Relaxed point defects in DyBO3 (P-1)

Each is one defect in a periodic cell, named by the atoms that it adds and removes. Nearby atoms may have rearranged, and its site needn't be the most stable one. Unless it was free, the lattice is the bulk crystal's, which may come from another functional.

One interstitial Co atom (B20CoDy20O60, charge -2, atomic moments summing to 1 μB), loosely relaxed in r2SCAN:
101
Lattice="8.088 -6.0208 -0.026 -6.0642 -6.967 5.9712 -8.3031 -5.1389 -5.9845" pbc="T T T"
O -7.073 -6.981 -5.242
Dy -4.784 -6.746 -4.967
O -3.266 -10.407 -4.775
O -0.763 -11.456 -4.567
Dy -1.206 -9.218 -4.475
B -8.194 -6.621 -4.535
B -4.448 -9.848 -4.335
B 1.741 -9.78 -4.284
O -2.797 -7.625 -3.892
O -8.835 -7.667 -3.848
O -5.057 -10.044 -3.152
O 1.375 -9.862 -2.992
O -3.396 -13.211 -2.854
O -5.421 -7.184 -2.865
O 0.523 -7.175 -2.915
O -1.563 -9.493 -2.192
O -7.738 -9.464 -2.099
O -3.584 -3.55 -2.111
B -4.053 -13.443 -1.701
Dy 2.864 -7.952 -1.701
Dy -3.237 -7.825 -1.691
B -6.017 -7.403 -1.678
B 0.053 -7.418 -1.665
Dy -7.459 -13.901 -1.621
Dy -9.368 -7.861 -1.595
O -7.619 -11.695 -1.476
B -8.353 -10.555 -1.475
B -2.205 -10.523 -1.497
O -1.518 -11.69 -1.402
O 2.503 -5.78 -1.426
B -4.205 -4.556 -1.358
B 1.844 -4.592 -1.411
O -5.216 -12.851 -1.272
O 4.947 -6.86 -1.243
O -7.179 -6.814 -1.222
O -1.082 -6.825 -1.154
O -3.538 -5.713 -1.232
Dy -11.783 -10.652 -1.054
Dy -5.654 -10.555 -1.07
Dy 0.49 -10.568 -1.12
Dy -1.506 -4.46 -1.053
O -3.44 -14.315 -0.795
O -9.523 -10.28 -0.814
O -3.361 -10.202 -0.836
O -5.375 -8.257 -0.776
O 0.756 -8.234 -0.798
O 2.746 -10.216 -0.691
O -1.267 -2.142 -0.724
O 0.759 -4.279 -0.622
O -7.045 -14.052 0.577
O -0.895 -9.861 0.707
O -8.995 -7.863 0.707
O -2.866 -7.832 0.727
O 3.192 -3.91 0.72
O -5.052 -15.957 0.791
O -9.028 -12.56 0.802
O -7.033 -9.92 0.83
O 3.243 -7.831 0.76
O -2.887 -3.812 0.811
Dy -4.819 -13.583 1.001
O -5.056 -11.212 1.064
Dy -6.756 -7.616 1.1
Dy -0.626 -7.53 1.083
Dy 5.498 -7.518 1.087
O -11.327 -11.384 1.167
O 0.902 -11.301 1.186
O -2.791 -12.499 1.333
O -4.77 -6.405 1.336
O -1.084 -5.258 1.286
B -2.067 -13.654 1.387
B -4.021 -7.536 1.41
B 2.076 -7.538 1.42
O 1.363 -6.385 1.359
B -8.074 -13.37 1.508
B -0.279 -10.736 1.611
Dy -9.083 -10.57 1.567
Dy -3.044 -10.286 1.578
Dy 3.073 -10.259 1.631
Dy 1.088 -4.204 1.647
B -6.309 -10.832 1.713
B -2.267 -4.691 1.705
O -2.647 -14.717 2.068
O -4.596 -8.582 2.116
O 1.454 -8.596 2.091
Co -6.844 -12.407 2.722
O -0.933 -10.985 2.762
O -2.932 -4.939 2.854
O -6.31 -10.513 3.115
O -1.245 -8.082 3.105
O -7.376 -7.981 3.168
O -3.588 -10.527 3.857
O 2.459 -10.435 3.857
B -1.904 -8.383 4.245
Dy -5.22 -8.856 4.296
B -7.986 -8.286 4.321
B 1.89 -11.536 4.501
O -5.437 -6.634 4.589
O -3.05 -7.793 4.712
Dy -1.551 -11.569 4.794
O -1.295 -9.329 5.062
O 0.701 -11.321 5.154

One interstitial Co atom (B20CoDy20O60, atomic moments summing to 1 μB), loosely relaxed in r2SCAN:
101
Lattice="8.088 -6.0208 -0.026 -6.0642 -6.967 5.9712 -8.3031 -5.1389 -5.9845" pbc="T T T"
O -7.027 -6.942 -5.222
Dy -4.733 -6.644 -4.894
O -3.246 -10.376 -4.784
O -0.79 -11.482 -4.629
B -8.178 -6.62 -4.542
Dy -1.102 -9.281 -4.397
B -4.42 -9.807 -4.346
B 1.7 -9.798 -4.336
O -8.803 -7.672 -3.856
O -2.699 -7.628 -3.851
O -5.039 -10.019 -3.168
O 1.144 -10.017 -3.136
Co -0.59 -5.707 -3.142
O 0.293 -7.368 -2.97
O -3.401 -13.209 -2.867
O -5.4 -7.183 -2.848
O -1.592 -9.531 -2.161
O -7.742 -9.524 -2.136
O -3.565 -3.522 -2.146
Dy -7.42 -13.936 -1.659
B -4.036 -13.442 -1.704
B -6.016 -7.418 -1.672
Dy -9.36 -7.875 -1.625
Dy -3.246 -7.883 -1.63
Dy 2.937 -7.909 -1.589
B -0.013 -7.545 -1.641
B -8.362 -10.587 -1.47
B -2.221 -10.568 -1.47
O 2.506 -5.745 -1.459
B 1.848 -4.559 -1.463
O -7.661 -11.745 -1.432
O -1.522 -11.728 -1.379
B -4.188 -4.558 -1.429
O -5.208 -12.866 -1.261
O -3.484 -5.703 -1.322
Dy -5.659 -10.585 -1.151
O -7.19 -6.846 -1.218
O 4.999 -6.825 -1.232
Dy -11.798 -10.622 -1.093
Dy 0.476 -10.599 -1.132
O -1.12 -6.946 -1.075
Dy -1.505 -4.503 -0.985
O -3.404 -14.303 -0.801
O -9.524 -10.278 -0.798
O -3.382 -10.247 -0.814
O 2.749 -10.247 -0.773
O -5.378 -8.27 -0.765
O 0.801 -8.276 -0.818
O 0.743 -4.219 -0.706
O -1.25 -2.189 -0.748
O -7.044 -13.99 0.578
O -5.029 -15.928 0.73
O -7.07 -9.888 0.723
O -0.891 -9.858 0.716
O 3.251 -7.829 0.745
O 3.229 -3.84 0.721
O -9.028 -7.892 0.761
O -2.896 -7.878 0.769
O -2.888 -3.812 0.799
Dy -4.791 -13.586 1
O -5.133 -11.176 1.069
Dy -6.749 -7.551 1.086
Dy -0.615 -7.543 1.118
Dy 5.519 -7.496 1.094
O -11.285 -11.316 1.185
O 0.907 -11.3 1.181
O -8.852 -12.397 1.266
O -2.797 -12.433 1.309
O -4.762 -6.402 1.338
O 1.374 -6.376 1.338
O -1.071 -5.246 1.257
B -2.099 -13.585 1.407
B -4.054 -7.555 1.431
B 2.082 -7.529 1.409
B -8.04 -13.513 1.49
B -6.311 -10.663 1.587
B -0.266 -10.72 1.623
Dy -9.201 -10.256 1.553
Dy 3.073 -10.256 1.605
Dy -3.035 -10.239 1.575
Dy 1.128 -4.189 1.626
B -2.251 -4.679 1.696
O -2.731 -14.62 2.117
O -4.675 -8.593 2.129
O 1.463 -8.585 2.082
O -0.894 -10.951 2.794
O -2.894 -4.926 2.849
O -6.762 -10.798 2.883
O -7.38 -8.095 3.125
O -1.27 -8.118 3.111
O -3.595 -10.481 3.819
O 2.5 -10.446 3.823
B -7.97 -8.324 4.308
B -1.879 -8.345 4.291
Dy -5.185 -8.81 4.355
B 1.897 -11.512 4.498
O -5.465 -6.634 4.594
Dy -1.511 -11.512 4.842
O -3.034 -7.757 4.752
O 0.729 -11.239 5.165
O -1.231 -9.202 5.18

One interstitial Co atom (B20CoDy20O60, charge +2, atomic moments summing to 2.9 μB), loosely relaxed in r2SCAN:
101
Lattice="8.088 -6.0208 -0.026 -6.0642 -6.967 5.9712 -8.3031 -5.1389 -5.9845" pbc="T T T"
O -7.064 -6.98 -5.271
Dy -4.842 -6.769 -5.113
O -3.277 -10.407 -4.789
O -0.773 -11.49 -4.591
B -8.214 -6.659 -4.574
B -4.458 -9.828 -4.367
Dy -1.183 -9.337 -4.45
B 1.789 -9.779 -4.287
O -2.767 -7.757 -3.891
O -8.864 -7.714 -3.928
O -5.09 -9.991 -3.195
O 1.565 -10.019 -2.963
O -3.413 -13.215 -2.88
O 0.719 -7.235 -2.899
O -5.371 -7.029 -2.895
Co -4.676 -5.126 -2.841
O -7.78 -9.541 -2.189
O -1.536 -9.549 -2.186
O -3.55 -3.486 -1.971
B -4.051 -13.448 -1.712
Dy -9.378 -7.872 -1.667
B -5.998 -7.364 -1.711
B 0.094 -7.44 -1.727
Dy -7.388 -13.867 -1.631
Dy -3.191 -7.924 -1.616
Dy 2.847 -7.876 -1.648
B -8.368 -10.57 -1.458
B -2.194 -10.578 -1.492
B 1.889 -4.54 -1.491
O -1.5 -11.729 -1.37
O 2.579 -5.7 -1.437
O -5.22 -12.867 -1.265
O -7.653 -11.716 -1.339
O -1.092 -6.86 -1.311
O -7.164 -6.806 -1.258
O -3.54 -5.692 -1.283
Dy -5.641 -10.586 -1.164
O 5.024 -6.82 -1.237
Dy -1.413 -4.589 -1.225
Dy -11.77 -10.595 -1.146
Dy 0.49 -10.565 -1.05
O -3.365 -10.232 -0.851
O -5.352 -8.246 -0.865
O -3.426 -14.323 -0.811
O -9.524 -10.268 -0.768
O 0.731 -8.249 -0.784
B -3.978 -4.385 -0.85
O 0.737 -4.237 -0.796
O -1.251 -2.233 -0.772
O 2.759 -10.202 -0.552
O -3.079 -3.996 0.498
O -6.96 -9.862 0.684
O -0.896 -9.872 0.724
O -8.977 -7.872 0.693
O -2.884 -7.872 0.725
O 3.202 -3.873 0.677
O -5.047 -15.987 0.846
O -7.077 -13.837 0.77
O 3.242 -7.808 0.769
Dy -4.773 -13.589 1.045
Dy -0.635 -7.552 1.038
O -5.149 -11.304 1.123
Dy -6.721 -7.546 1.054
Dy 5.478 -7.501 1.052
O -1.143 -5.253 1.091
O -11.228 -11.338 1.182
O 0.902 -11.303 1.229
O -2.778 -12.473 1.303
O 1.33 -6.392 1.323
B -2.04 -13.604 1.375
B -4.042 -7.566 1.406
B 2.072 -7.527 1.424
O -4.746 -6.408 1.361
B -8.225 -13.613 1.495
B -2.344 -4.766 1.513
O -8.989 -12.471 1.583
B -6.305 -10.72 1.574
B -0.279 -10.724 1.647
Dy -3.034 -10.285 1.565
Dy -9.022 -10.166 1.583
Dy 1.044 -4.244 1.563
Dy 2.998 -10.249 1.712
O -2.595 -14.669 2.096
O -4.672 -8.624 2.068
O 1.457 -8.571 2.13
O -6.923 -10.958 2.748
O -2.918 -4.839 2.723
O -0.926 -10.95 2.799
O -7.424 -8.209 3.061
O -1.205 -8.044 3.081
O -3.579 -10.446 3.802
O 2.543 -10.414 3.925
B -1.851 -8.301 4.222
Dy -5.22 -8.8 4.292
B -7.99 -8.381 4.281
B 1.905 -11.49 4.547
O -5.485 -6.628 4.595
O -3.036 -7.744 4.672
Dy -1.496 -11.542 4.811
O -1.216 -9.162 5.137
O 0.738 -11.186 5.208

One interstitial Co atom (B20CoDy20O60, charge +4, atomic moments summing to 1 μB), loosely relaxed in r2SCAN:
101
Lattice="8.088 -6.0208 -0.026 -6.0642 -6.967 5.9712 -8.3031 -5.1389 -5.9845" pbc="T T T"
O -7.079 -7.008 -5.276
Dy -4.883 -6.855 -5.172
O -3.283 -10.418 -4.791
O -0.767 -11.498 -4.59
B -8.229 -6.679 -4.58
Dy -1.197 -9.371 -4.476
B -4.469 -9.839 -4.379
B -2.172 -6.662 -4.316
B 1.931 -9.87 -4.226
O -2.85 -5.465 -3.969
O -2.83 -7.801 -3.912
O -8.895 -7.727 -3.946
O -5.09 -9.937 -3.195
O -3.427 -13.216 -2.862
O 1.882 -10.115 -2.864
O 0.718 -7.336 -2.934
O -5.306 -6.861 -2.931
Co -4.481 -5.138 -2.873
O -7.819 -9.562 -2.192
O -1.503 -9.595 -2.212
O -3.593 -3.606 -2.065
B 0.058 -7.469 -1.767
B -4.074 -13.453 -1.699
Dy -9.406 -7.882 -1.679
B -5.951 -7.277 -1.732
Dy -7.405 -13.854 -1.614
Dy -3.169 -8.046 -1.635
Dy 2.813 -7.846 -1.639
B -2.174 -10.62 -1.505
O 2.546 -5.696 -1.483
B 1.869 -4.528 -1.509
B -8.395 -10.575 -1.434
O -1.139 -6.862 -1.406
O -1.475 -11.755 -1.348
O -7.678 -11.715 -1.279
O -7.112 -6.742 -1.284
O -3.783 -5.714 -1.313
Dy -1.382 -4.604 -1.284
O -5.243 -12.872 -1.246
Dy -11.783 -10.597 -1.224
Dy -5.654 -10.597 -1.187
O 4.974 -6.861 -1.239
Dy 0.489 -10.557 -0.992
O -5.335 -8.222 -0.958
O -3.351 -10.253 -0.884
O -3.457 -14.341 -0.801
O 0.687 -8.239 -0.79
B -4.031 -4.352 -0.764
O 0.717 -4.245 -0.802
O -1.288 -2.25 -0.809
O -9.551 -10.268 -0.732
O 2.741 -10.086 -0.481
O -3.099 -4.045 0.406
O 3.173 -3.92 0.644
O -0.901 -9.869 0.733
O -6.909 -9.817 0.661
O -8.97 -7.851 0.669
O -2.888 -7.856 0.675
O 3.241 -7.789 0.812
O -4.944 -16.135 0.94
O -7.125 -13.74 0.874
Dy -0.638 -7.557 1.041
Dy -6.708 -7.505 1.039
O -1.161 -5.267 1.036
Dy -4.758 -13.564 1.051
O -5.118 -11.287 1.096
Dy 5.465 -7.494 1.07
O 0.904 -11.284 1.246
O -2.781 -12.466 1.3
O -11.072 -11.473 1.306
O -4.73 -6.366 1.292
O 1.314 -6.392 1.334
B -2.031 -13.588 1.367
B -4.039 -7.535 1.363
B 2.064 -7.518 1.454
B -2.355 -4.794 1.46
B -6.238 -10.657 1.562
Dy -3.034 -10.279 1.57
Dy -8.946 -10.054 1.582
Dy 1.002 -4.265 1.552
B -0.285 -10.714 1.664
Dy 2.979 -10.205 1.754
O -4.676 -8.575 2.043
O -2.563 -14.662 2.099
O 1.439 -8.56 2.159
O -2.926 -4.819 2.671
O -0.937 -10.942 2.809
O -6.811 -10.833 2.769
O -7.507 -8.213 3.017
O -1.24 -8.014 3.074
O -3.6 -10.426 3.8
O 2.557 -10.404 3.96
B -1.87 -8.283 4.217
Dy -5.253 -8.813 4.255
B -8.031 -8.39 4.257
B 1.893 -11.489 4.54
O -5.515 -6.635 4.549
O -3.055 -7.728 4.683
Dy -1.51 -11.559 4.795
O -1.226 -9.147 5.128
O 0.735 -11.174 5.214
